Relaxed structures: F-43m GaN(110) on Pa-3 SrN2O6(110)

6 cells of GaN(110) on 1 of SrN2O6(110), with [1-1-1] along [001]; the film is strained by −1.3% and −1.3% in the plane and +0.9% along its normal. The learned potential PET-MAD placed the film on the substrate, for up to three pairs of terminations. DFT then relaxed up to 6 Å on each side of the interface, with the rest of the substrate held and the rest of the film rigid, and the same atoms of each slab alone.

The interface (72 Ga, 100 N, 84 O and 14 Sr atoms), relaxed in r2SCAN+rVV10:
270
Lattice="7.684 0 0 0 10.8668 0 0 0 51.84" pbc="T T F"
O 0.9 1.478 6.632
O 1.014 3.648 6.617
N 0.66 2.595 7.129
O 5.483 4.464 7.492
O 2.029 6.679 7.466
O 7.678 2.624 8.227
O 7.231 8.346 8.223
O 4.092 3.133 8.509
N 5.054 3.917 8.517
Sr 0.042 5.324 8.533
N 2.544 7.091 8.515
O 3.641 7.663 8.537
Sr 0 0.117 8.646
N 6.407 8.258 9.167
O 5.633 4.154 9.632
O 1.929 6.908 9.623
O 5.847 9.307 9.604
O 6.136 7.158 9.68
O 2.085 9.839 9.698
O 2.186 1.137 9.773
N 2.64 0.019 10.116
O 5.924 1.325 10.13
O 1.716 4.021 10.167
O 3.62 10.813 10.868
Sr 3.85 2.792 11.149
Sr 3.814 8.134 11.135
N 6.424 1.024 11.234
N 1.194 4.406 11.241
O 0.171 5.118 11.216
O 7.465 0.32 11.271
O 4.017 5.526 11.478
N 5.035 5.48 12.204
O 5.897 1.418 12.287
O 1.699 4.075 12.333
O 5.612 6.539 12.536
O 1.64 9.26 12.537
O 5.477 4.377 12.595
O 1.758 7.095 12.561
O 5.518 9.514 12.823
O 2.098 1.304 12.871
N 1.195 8.15 12.911
O 0.168 8.102 13.638
Sr 0 0 13.937
N 2.646 1.691 13.937
O 3.674 2.418 13.889
Sr 0 5.433 13.937
N 5.037 9.176 13.937
O 4.011 8.449 13.985
O 7.516 2.765 14.236
N 6.488 2.717 14.963
O 5.586 9.563 15.003
O 2.166 1.352 15.051
O 2.098 4.368 15.241
O 6.008 1.603 15.301
O 5.94 3.783 15.35
O 2.166 6.548 15.289
O 6.008 6.798 15.54
N 2.646 5.433 15.628
O 1.744 9.454 15.588
O 3.674 5.385 16.355
O 0.168 10.568 16.605
Sr 3.842 2.717 16.654
O 7.516 5.732 16.702
N 6.488 6.46 16.654
Sr 3.842 8.15 16.654
N 1.195 9.841 16.654
O 4.011 0.048 16.952
N 5.037 0 17.68
O 5.94 6.846 17.72
O 1.676 9.502 17.768
O 1.744 1.651 17.958
O 1.676 3.831 18.006
O 5.518 9.753 18.018
O 5.586 1.066 18.067
N 1.195 2.717 18.344
O 5.518 4.081 18.256
O 2.098 6.737 18.305
O 0.168 2.668 19.072
O 3.674 7.852 19.322
Sr 0 0 19.37
O 4.011 3.015 19.419
N 5.037 3.743 19.37
Sr 0 5.433 19.37
N 2.646 7.124 19.37
O 7.516 8.198 19.669
O 5.586 4.129 20.436
N 6.488 8.15 20.396
O 2.177 6.779 20.479
O 2.221 1.065 20.722
O 6.011 7.045 20.739
O 5.935 9.205 20.772
O 2.096 9.771 20.795
O 5.912 1.292 20.868
O 1.625 4.05 21.169
N 2.641 10.838 21.159
O 7.497 0.351 22.018
N 6.45 1.032 21.968
O 3.609 10.811 21.956
Sr 3.783 2.755 22.077
O 0.233 5.442 22.069
N 1.137 4.59 22.195
Sr 3.847 8.135 22.153
O 4.009 5.478 22.447
O 5.94 1.461 23.029
N 5.076 5.416 23.108
O 1.558 4.268 23.328
O 5.659 4.328 23.255
O 5.545 6.466 23.616
O 1.923 1.448 23.71
O 1.55 9.37 23.666
O 5.679 9.437 23.677
O 1.784 7.226 23.871
N 1.23 8.303 24.203
O 3.385 2.659 24.735
N 4.971 9.387 24.724
N 2.552 1.771 24.752
O 3.96 8.7 24.77
Sr 7.605 0.233 24.873
Sr 7.657 5.642 24.954
O 0.326 8.282 25.094
O 5.745 2.013 25.414
N 6.266 3.071 25.648
O 5.369 10.076 25.708
O 2.268 1.113 25.822
O 7.586 3.104 25.762
O 5.61 4.131 25.873
N 2.41 3.586 27.542
N 7.572 5.415 27.537
N 4.998 7.101 27.494
N 2.394 8.953 27.521
N 7.482 10.748 27.481
Ga 3.088 1.864 27.625
N 4.912 1.633 27.667
Ga 0.583 3.675 27.711
Ga 5.709 5.409 27.749
Ga 5.623 10.816 27.737
Ga 3.187 7.31 27.755
Ga 0.584 9.091 27.774
Ga 0.451 0.81 29.088
N 2.365 0.809 29.115
N 7.503 2.624 29.135
Ga 3.043 4.429 29.12
Ga 0.508 6.257 29.141
Ga 5.598 7.999 29.122
Ga 3.014 9.87 29.121
Ga 5.577 2.582 29.159
N 4.97 4.404 29.182
N 2.425 6.255 29.17
N 7.512 8.052 29.176
N 4.933 9.795 29.181
Ga 3.014 1.698 30.742
N 7.532 5.341 30.75
N 7.508 10.781 30.734
N 4.946 1.696 30.782
Ga 0.473 3.513 30.76
N 2.402 3.528 30.753
Ga 5.601 5.317 30.785
Ga 3.039 7.149 30.788
N 4.967 7.136 30.765
Ga 0.467 8.963 30.788
N 2.394 8.97 30.762
Ga 5.578 10.744 30.775
Ga 0.458 0.797 32.348
N 2.387 0.81 32.353
Ga 5.583 2.6 32.362
N 7.514 2.621 32.354
Ga 3.025 4.411 32.354
N 4.956 4.423 32.367
Ga 0.468 6.226 32.357
N 2.396 6.237 32.365
Ga 5.588 8.036 32.36
N 7.516 8.05 32.364
Ga 3.022 9.857 32.361
N 4.952 9.854 32.368
Ga 3.024 1.701 33.959
N 4.953 1.713 33.959
Ga 0.463 3.512 33.959
N 2.392 3.524 33.959
Ga 5.585 5.324 33.959
N 7.515 5.335 33.959
Ga 3.024 7.135 33.959
N 4.953 7.147 33.959
Ga 0.463 8.946 33.959
N 2.392 8.958 33.959
Ga 5.585 10.757 33.959
N 7.515 10.769 33.959
Ga 0.463 0.796 35.563
N 2.392 0.808 35.562
Ga 5.585 2.607 35.563
N 7.515 2.619 35.562
Ga 3.024 4.418 35.563
N 4.953 4.43 35.562
Ga 0.463 6.229 35.563
N 2.392 6.241 35.562
Ga 5.585 8.04 35.563
N 7.515 8.052 35.562
Ga 3.024 9.851 35.563
N 4.953 9.863 35.562
Ga 3.024 1.701 37.166
N 4.953 1.713 37.166
Ga 0.463 3.512 37.166
N 2.392 3.524 37.166
Ga 5.585 5.324 37.166
N 7.515 5.335 37.166
Ga 3.024 7.135 37.166
N 4.953 7.147 37.166
Ga 0.463 8.946 37.166
N 2.392 8.958 37.166
Ga 5.585 10.757 37.166
N 7.515 10.769 37.166
Ga 0.463 0.796 38.77
N 2.392 0.808 38.77
Ga 5.585 2.607 38.77
N 7.515 2.619 38.77
Ga 3.024 4.418 38.77
N 4.953 4.43 38.77
Ga 0.463 6.229 38.77
N 2.392 6.241 38.77
Ga 5.585 8.04 38.77
N 7.515 8.052 38.77
Ga 3.024 9.851 38.77
N 4.953 9.863 38.77
Ga 3.024 1.701 40.374
N 4.953 1.713 40.374
Ga 0.463 3.512 40.374
N 2.392 3.524 40.374
Ga 5.585 5.324 40.374
N 7.515 5.335 40.374
Ga 3.024 7.135 40.374
N 4.953 7.147 40.374
Ga 0.463 8.946 40.374
N 2.392 8.958 40.374
Ga 5.585 10.757 40.374
N 7.515 10.769 40.374
Ga 0.468 0.803 41.953
N 2.397 0.816 41.98
Ga 5.59 2.614 41.953
N 7.52 2.627 41.98
Ga 3.029 4.425 41.953
N 4.958 4.438 41.98
Ga 0.468 6.236 41.953
N 2.397 6.249 41.98
Ga 5.59 8.047 41.953
N 7.52 8.06 41.98
Ga 3.029 9.858 41.953
N 4.958 9.871 41.98
Ga 3.031 1.712 43.615
N 4.949 1.709 43.573
Ga 0.47 3.523 43.615
N 2.387 3.52 43.573
Ga 5.593 5.335 43.615
N 7.51 5.331 43.573
Ga 3.031 7.146 43.615
N 4.949 7.142 43.573
Ga 0.47 8.957 43.615
N 2.387 8.953 43.573
Ga 5.593 10.768 43.615
N 7.51 10.764 43.573
Ga 0.586 0.971 44.968
Ga 5.709 2.782 44.968
Ga 3.148 4.593 44.968
Ga 0.586 6.404 44.968
Ga 5.709 8.215 44.968
Ga 3.148 10.027 44.968
N 2.395 0.812 45.205
N 7.517 2.623 45.205
N 4.956 4.434 45.205
N 2.395 6.245 45.205
N 7.517 8.056 45.205
N 4.956 9.867 45.205

The strained slab of F-43m GaN(110) alone (72 Ga and 72 N atoms), relaxed in r2SCAN+rVV10:
144
Lattice="7.684 0 0 0 10.8668 0 0 0 30.72" pbc="T T F"
N 4.939 1.732 6.519
N 2.377 3.543 6.518
N 7.5 5.354 6.518
N 4.939 7.165 6.519
N 2.378 8.976 6.519
N 7.5 10.787 6.519
Ga 5.689 0.076 6.75
Ga 3.128 1.888 6.75
Ga 0.566 3.699 6.75
Ga 5.689 5.51 6.75
Ga 3.128 7.321 6.75
Ga 0.567 9.132 6.75
Ga 0.45 0.818 8.112
Ga 5.573 2.629 8.112
Ga 3.011 4.44 8.111
Ga 0.45 6.251 8.112
Ga 5.573 8.062 8.112
Ga 3.011 9.873 8.112
N 2.368 0.814 8.151
N 7.491 2.625 8.151
N 4.929 4.436 8.151
N 2.368 6.247 8.151
N 7.491 8.058 8.151
N 4.93 9.869 8.151
Ga 3.009 1.72 9.769
N 4.938 1.732 9.75
Ga 0.447 3.531 9.769
N 2.377 3.543 9.75
Ga 5.57 5.343 9.769
N 7.499 5.354 9.75
Ga 3.009 7.154 9.769
N 4.938 7.166 9.75
Ga 0.447 8.965 9.769
N 2.377 8.976 9.75
Ga 5.57 10.776 9.769
N 7.499 10.788 9.75
Ga 0.442 0.809 11.349
Ga 5.565 2.62 11.349
Ga 3.004 4.432 11.349
Ga 0.442 6.243 11.349
Ga 5.565 8.054 11.349
Ga 3.004 9.865 11.349
N 2.372 0.821 11.355
N 7.494 2.632 11.355
N 4.933 4.443 11.355
N 2.372 6.254 11.355
N 7.494 8.065 11.356
N 4.933 9.876 11.356
Ga 3.004 1.717 12.951
N 4.934 1.729 12.951
Ga 0.443 3.528 12.951
N 2.372 3.54 12.951
Ga 5.566 5.339 12.951
N 7.495 5.351 12.951
Ga 3.004 7.15 12.951
N 4.934 7.162 12.951
Ga 0.443 8.961 12.951
N 2.372 8.973 12.951
Ga 5.566 10.773 12.951
N 7.495 10.784 12.951
Ga 0.443 0.811 14.555
N 2.372 0.823 14.555
Ga 5.566 2.622 14.555
N 7.495 2.634 14.555
Ga 3.004 4.434 14.555
N 4.934 4.446 14.555
Ga 0.443 6.245 14.555
N 2.372 6.257 14.555
Ga 5.566 8.056 14.555
N 7.495 8.068 14.555
Ga 3.004 9.867 14.555
N 4.934 9.879 14.555
Ga 3.004 1.717 16.159
N 4.934 1.729 16.159
Ga 0.443 3.528 16.159
N 2.372 3.54 16.159
Ga 5.566 5.339 16.159
N 7.495 5.351 16.159
Ga 3.004 7.15 16.159
N 4.934 7.162 16.159
Ga 0.443 8.961 16.159
N 2.372 8.973 16.159
Ga 5.566 10.773 16.159
N 7.495 10.784 16.159
Ga 0.443 0.811 17.763
N 2.372 0.823 17.762
Ga 5.566 2.622 17.763
N 7.495 2.634 17.762
Ga 3.004 4.434 17.763
N 4.934 4.446 17.762
Ga 0.443 6.245 17.763
N 2.372 6.257 17.762
Ga 5.566 8.056 17.763
N 7.495 8.068 17.762
Ga 3.004 9.867 17.763
N 4.934 9.879 17.762
Ga 3.004 1.717 19.366
N 4.934 1.729 19.366
Ga 0.443 3.528 19.366
N 2.372 3.54 19.366
Ga 5.566 5.339 19.366
N 7.495 5.351 19.366
Ga 3.004 7.15 19.366
N 4.934 7.162 19.366
Ga 0.443 8.961 19.366
N 2.372 8.973 19.366
Ga 5.566 10.773 19.366
N 7.495 10.784 19.366
Ga 0.448 0.818 20.946
Ga 5.571 2.629 20.946
Ga 3.009 4.441 20.946
Ga 0.448 6.252 20.946
Ga 5.571 8.063 20.946
Ga 3.009 9.874 20.946
N 2.378 0.831 20.972
N 7.5 2.642 20.972
N 4.939 4.453 20.972
N 2.378 6.265 20.972
N 7.5 8.076 20.972
N 4.939 9.887 20.972
Ga 3.012 1.728 22.608
N 4.929 1.724 22.565
Ga 0.451 3.539 22.608
N 2.368 3.535 22.565
N 7.491 5.347 22.565
Ga 5.573 5.35 22.608
Ga 3.012 7.161 22.608
N 4.929 7.158 22.565
Ga 0.451 8.972 22.608
N 2.368 8.969 22.565
Ga 5.573 10.784 22.608
N 7.491 10.78 22.565
Ga 0.567 0.986 23.96
Ga 5.689 2.797 23.96
Ga 3.128 4.609 23.96
Ga 0.567 6.42 23.96
Ga 5.689 8.231 23.96
Ga 3.128 10.042 23.96
N 2.375 0.827 24.197
N 7.498 2.639 24.197
N 4.936 4.45 24.197
N 2.375 6.261 24.197
N 7.498 8.072 24.197
N 4.936 9.883 24.197
